Relaxed crystal structures

Cs2HgTiCl6 (Fm-3m), relaxed in r2SCAN+rVV10:
{"group": "Fm-3m", "cell": {"a": 10.925}, "sites": [["Cs", "8c", 0.25, 0.25, 0.25], ["Ti", "4a", 0, 0, 0], ["Hg", "4b", 0.5, 0.5, 0.5], ["Cl", "24e", 0.215, 0, 0]]}

CaHg2TiF6 (Fm-3m), relaxed in r2SCAN+rVV10:
{"group": "Fm-3m", "cell": {"a": 8.575}, "sites": [["Hg", "8c", 0.25, 0.25, 0.25], ["Ti", "4a", 0, 0, 0], ["Ca", "4b", 0.5, 0.5, 0.5], ["F", "24e", 0.2205, 0, 0]]}

Ba2TiPoO6 (Fm-3m), relaxed in r2SCAN+rVV10:
{"group": "Fm-3m", "cell": {"a": 8.366}, "sites": [["Ba", "8c", 0.25, 0.25, 0.25], ["Ti", "4a", 0, 0, 0], ["Po", "4b", 0.5, 0.5, 0.5], ["O", "24e", 0.2352, 0, 0]]}

Cs2HgTiF6 (Fm-3m), relaxed in r2SCAN+rVV10:
{"group": "Fm-3m", "cell": {"a": 9.483}, "sites": [["Cs", "8c", 0.25, 0.25, 0.25], ["Ti", "4a", 0, 0, 0], ["Hg", "4b", 0.5, 0.5, 0.5], ["F", "24e", 0.197, 0, 0]]}

Na2TiTeO6 (Fm-3m), relaxed in r2SCAN+rVV10:
{"group": "Fm-3m", "cell": {"a": 7.66}, "sites": [["Na", "8c", 0.25, 0.25, 0.25], ["Ti", "4a", 0, 0, 0], ["Te", "4b", 0.5, 0.5, 0.5], ["O", "24e", 0.2524, 0, 0]]}

K2TiWO6 (Fm-3m), relaxed in r2SCAN+rVV10:
{"group": "Fm-3m", "cell": {"a": 7.796}, "sites": [["K", "8c", 0.25, 0.25, 0.25], ["Ti", "4a", 0, 0, 0], ["W", "4b", 0.5, 0.5, 0.5], ["O", "24e", 0.2533, 0, 0]]}

CaHg2TiCl6 (Fm-3m), relaxed in r2SCAN+rVV10:
{"group": "Fm-3m", "cell": {"a": 10.149}, "sites": [["Hg", "8c", 0.25, 0.25, 0.25], ["Ti", "4a", 0, 0, 0], ["Ca", "4b", 0.5, 0.5, 0.5], ["Cl", "24e", 0.2312, 0, 0]]}
